Relaxed structures from a DFT study of these cases:
- bulk polar (Pca21) ZrO2; stress-free
- bulk rock-salt VN; stress-free
- a shorted capacitor of polar (Pca21) ZrO2 (111) between V-ended VN(111) electrodes; 6 cation planes thick, rock-salt VN strained to fit the film, abrupt single-domain model

They can include metastable forms, forms that only their symmetry keeps from distorting, and reference structures, such as a clean host or a free molecule. Many lattices were held, and may come from another functional. Learned potentials proposed many of the starting structures, and made any amorphous part.

A periodic stack of film and electrode (28 N, 48 O, 35 V and 24 Zr atoms), relaxed in r2SCAN+rVV10 with its third lattice vector free:
135
Lattice="-3.5037 6.2559 0 -7.3049 0 0 -1.566 -1.7787 30.0604" pbc="T T T"
Zr -8.997 3.18 0.179
O -3.434 1.961 0.531
O -9.186 5.228 0.825
O -7.095 2.988 0.922
O -0.753 0.455 1.625
O -4.61 3.76 1.921
O -3.437 -0.056 2.124
O -9.211 3.193 2.307
O -5.563 1.135 2.692
Zr -3.594 1.995 2.786
Zr -7.38 2.042 2.876
Zr -8.758 5.245 2.982
Zr -5.231 5.343 3.046
O -7.018 4.067 3.483
O -1.804 1.177 3.822
O -3.272 5.125 3.875
O -4.187 2.523 4.637
O -8.162 5.836 4.922
O -6.92 2.072 5.058
O -5.415 5.311 5.205
O -9.072 3.268 5.684
Zr -7.093 4.115 5.728
Zr -3.572 4.205 5.842
Zr -1.459 1.123 5.923
Zr -5.238 1.202 6.031
O -7.035 -0.047 6.449
O -3.271 0.962 6.83
O -5.291 3.309 6.77
O -7.672 4.638 7.605
O -8.165 1.709 7.887
O -3.115 4.217 8.018
O -5.418 1.184 8.161
O -5.266 5.397 8.644
Zr -7.103 -0.002 8.702
Zr -3.567 0.075 8.798
Zr -4.966 3.262 8.885
Zr -8.737 3.334 8.981
O -3.245 2.085 9.405
O -8.792 5.449 9.732
O -6.771 3.076 9.793
O -7.682 0.515 10.577
O -4.364 3.848 10.841
O -3.104 0.087 10.97
O -8.918 3.312 11.108
O -5.268 1.275 11.642
Zr -3.302 2.129 11.658
Zr -7.092 2.201 11.766
Zr -8.45 5.391 11.831
Zr -4.927 5.461 11.955
O -6.742 4.195 12.371
O -8.831 1.353 12.719
O -10.241 5.211 12.728
O -3.903 2.688 13.53
O -4.235 -0.246 13.776
O -6.67 2.216 13.964
O -1.595 -0.813 14.083
Zr -10.642 4.297 14.747
Zr -6.797 4.29 14.665
Zr -4.961 1.282 14.831
Zr -8.371 1.236 14.852
O -8.713 3.555 14.914
O -6.668 0.006 15.192
O -5.132 3.443 15.899
O -3.022 1.661 15.969
V -6.786 -0.259 17.204
V -8.309 4.068 17.211
V -4.061 0.504 17.372
V -6.231 2.37 17.367
V -3.634 3.171 17.381
V -5.6 4.914 17.383
V -8.903 1.36 17.479
N -5.245 -0.659 18.467
N -2.607 0.185 18.649
N -7.281 1.125 18.574
N -4.663 1.996 18.613
N -9.333 2.94 18.577
N -6.751 3.82 18.584
N -11.329 4.712 18.578
V -6.715 -0.415 19.882
V -6.239 2.262 19.931
V -3.51 3.193 19.946
V -8.306 4.155 19.892
V -4.234 0.488 19.952
V -8.872 1.459 19.985
V -5.67 4.968 19.952
N -8.333 -0.093 21.075
N -7.761 2.646 21.141
N -5.128 3.466 21.119
N -3.67 -1.017 21.198
N -5.795 0.833 21.201
N -3.162 1.639 21.217
N -9.872 4.336 21.196
V -5.277 -0.706 22.224
V -7.489 1.121 22.437
V -9.283 2.738 22.401
V -11.543 4.741 22.431
V -2.497 0.136 22.454
V -4.786 2.085 22.513
V -6.579 3.701 22.488
N -6.849 -0.428 23.623
N -4.246 0.442 23.567
N -10.895 3.213 23.6
N -8.306 4.042 23.572
N -2.243 -1.368 23.787
N -8.977 1.349 23.796
N -6.362 2.162 23.758
V -8.406 -0.204 24.849
V -3.962 -1.001 24.918
V -3.408 1.679 24.855
V -5.163 3.27 24.864
V -9.792 4.34 24.911
V -5.741 0.597 24.952
V -7.935 2.612 24.964
N -2.785 0.208 26.108
N -6.818 3.699 26.134
N -7.398 0.983 26.208
N -9.476 2.782 26.196
N -11.456 4.57 26.151
N -4.795 1.857 26.27
N -5.391 -0.823 26.37
V -2.275 -1.313 27.154
V -8.985 1.256 27.394
V -6.332 2.197 27.37
V -11.037 3.099 27.386
V -6.986 -0.514 27.53
V -4.315 0.351 27.49
V -8.372 3.87 27.469
O -9.531 2.679 28.735
O -2.704 -0.074 28.765
O -4.906 2.197 28.937
O -7.297 -0.604 29.551
O -7.223 3.489 29.641
Zr -5.18 4.308 29.757
Zr -9.07 4.466 30.044
Zr -6.821 1.336 30.051
